Relaxed crystal structures

Y2ZrN2S2 (I4/mcm), relaxed in r2SCAN+rVV10:
{"group": "I4/mcm", "cell": {"a": 5.758, "c": 18.262}, "sites": [["Y", "8g", 0, 0.5, 0.0951], ["Zr", "4c", 0, 0, 0], ["N", "8h", 0.175, 0.675, 0], ["S", "8f", 0, 0, 0.1431]]}

Y2ZrN2S2 (P2/m), relaxed in r2SCAN+rVV10:
{"group": "P2/m", "cell": {"a": 6.601, "b": 3.789, "c": 10.394, "beta": 102.46}, "sites": [["Zr", "2n", 0.2043, 0.5, 0.1111], ["Y", "2m", 0.7117, 0, 0.1367], ["Y", "1g", 0.5, 0, 0.5], ["Y", "1f", 0, 0.5, 0.5], ["N", "2m", 0.3491, 0, 0.0927], ["N", "2n", 0.8797, 0.5, 0.0926], ["S", "2m", 0.1162, 0, 0.3469], ["S", "2n", 0.6134, 0.5, 0.3437]]}

Y2ZrN2S2 (Cmce), relaxed in r2SCAN+rVV10:
{"group": "Cmce", "cell": {"a": 14.447, "b": 5.833, "c": 5.834}, "sites": [["Y", "8d", 0.3795, 0, 0], ["Zr", "4a", 0, 0, 0], ["N", "8f", 0, 0.1782, 0.3219], ["S", "8d", 0.1781, 0, 0]]}

Y2ZrN2S2 (C2/m), relaxed in r2SCAN+rVV10:
{"group": "C2/m", "cell": {"a": 14.861, "b": 3.788, "c": 9.21, "beta": 84}, "sites": [["Zr", "4i", 0.5989, 0, 0.0568], ["Y", "4i", 0.951, 0, 0.2686], ["Y", "4i", 0.2059, 0, 0.3205], ["N", "4i", 0.4613, 0, 0.1377], ["N", "4i", 0.0989, 0, 0.1748], ["S", "4i", 0.2158, 0, 0.8546], ["S", "4i", 0.6317, 0, 0.5159]]}

Y2ZrN2S2 (Pnma), relaxed in r2SCAN+rVV10:
{"group": "Pnma", "cell": {"a": 20.518, "b": 3.769, "c": 6.632}, "sites": [["Zr", "4c", 0.0283, 0.25, 0.1836], ["Y", "4c", 0.1239, 0.25, 0.7781], ["Y", "4c", 0.1788, 0.75, 0.2238], ["N", "4c", 0.018, 0.25, 0.8633], ["N", "4c", 0.1275, 0.25, 0.1189], ["S", "4c", 0.0799, 0.75, 0.5083], ["S", "4c", 0.2239, 0.75, 0.8271]]}

Y2ZrN2S2 (P21/m), relaxed in r2SCAN+rVV10:
{"group": "P2_1/m", "cell": {"a": 10.289, "b": 3.777, "c": 6.629, "beta": 83.73}, "sites": [["Zr", "2e", 0.0551, 0.25, 0.1744], ["Y", "2e", 0.2505, 0.25, 0.7386], ["Y", "2e", 0.3556, 0.75, 0.17], ["N", "2e", 0.0368, 0.25, 0.8574], ["N", "2e", 0.2543, 0.25, 0.079], ["S", "2e", 0.1593, 0.75, 0.486], ["S", "2e", 0.4505, 0.75, 0.7536]]}

Y2ZrN2S2 (Pnma), relaxed in r2SCAN+rVV10:
{"group": "Pnma", "cell": {"a": 10.577, "b": 3.79, "c": 13.042}, "sites": [["Zr", "4c", 0.0528, 0.25, 0.0916], ["Y", "4c", 0.7379, 0.25, 0.0832], ["Y", "4c", 0.8881, 0.75, 0.2908], ["N", "4c", 0.911, 0.25, 0.9766], ["N", "4c", 0.9027, 0.25, 0.1928], ["S", "4c", 0.1445, 0.75, 0.2781], ["S", "4c", 0.336, 0.25, 0.057]]}

Y2ZrN2S2 (P21/m), relaxed in r2SCAN+rVV10:
{"group": "P2_1/m", "cell": {"a": 6.588, "b": 3.825, "c": 10.348, "beta": 102.46}, "sites": [["Zr", "2e", 0.9498, 0.75, 0.1133], ["Y", "2e", 0.4674, 0.25, 0.1341], ["Y", "2e", 0.2485, 0.25, 0.4987], ["N", "2e", 0.092, 0.25, 0.0929], ["N", "2e", 0.6355, 0.75, 0.0919], ["S", "2e", 0.8639, 0.25, 0.3484], ["S", "2e", 0.3635, 0.75, 0.342]]}

Y2ZrN2S2 (P21/c), relaxed in r2SCAN+rVV10:
{"group": "P2_1/a", "cell": {"a": 6.579, "b": 7.617, "c": 10.388, "beta": 101.96}, "sites": [["Zr", "4e", 0.9521, 0.8704, 0.1085], ["Y", "4e", 0.964, 0.3801, 0.1383], ["Y", "4e", 0.2499, 0.1249, 0.5005], ["N", "4e", 0.1209, 0.6396, 0.0909], ["N", "4e", 0.1077, 0.1118, 0.0941], ["S", "4e", 0.8644, 0.1253, 0.3443], ["S", "4e", 0.8672, 0.6251, 0.3469]]}

Y2ZrN2S2 (P2/c), relaxed in r2SCAN+rVV10:
{"group": "P2/a", "cell": {"a": 6.6, "b": 7.611, "c": 10.349, "beta": 102.42}, "sites": [["Zr", "4g", 0.9588, 0.1247, 0.1151], ["Y", "4g", 0.9579, 0.6259, 0.1332], ["Y", "2f", 0.25, 0.3737, 0.5], ["Y", "2f", 0.25, 0.8758, 0.5], ["N", "4g", 0.1252, 0.8893, 0.0926], ["N", "4g", 0.1009, 0.3589, 0.093], ["S", "4g", 0.8629, 0.3746, 0.3449], ["S", "4g", 0.866, 0.876, 0.3451]]}

Y2ZrN2S2 (Pnma), relaxed in r2SCAN+rVV10:
{"group": "Pnma", "cell": {"a": 10.877, "b": 3.738, "c": 12.18}, "sites": [["Y", "4c", 0.0498, 0.25, 0.1656], ["Y", "4c", 0.2699, 0.25, 0.8748], ["Zr", "4c", 0.0709, 0.25, 0.5926], ["N", "4c", 0.41, 0.25, 0.0052], ["N", "4c", 0.4505, 0.25, 0.7732], ["S", "4c", 0.2996, 0.25, 0.2257], ["S", "4c", 0.3566, 0.25, 0.5012]]}
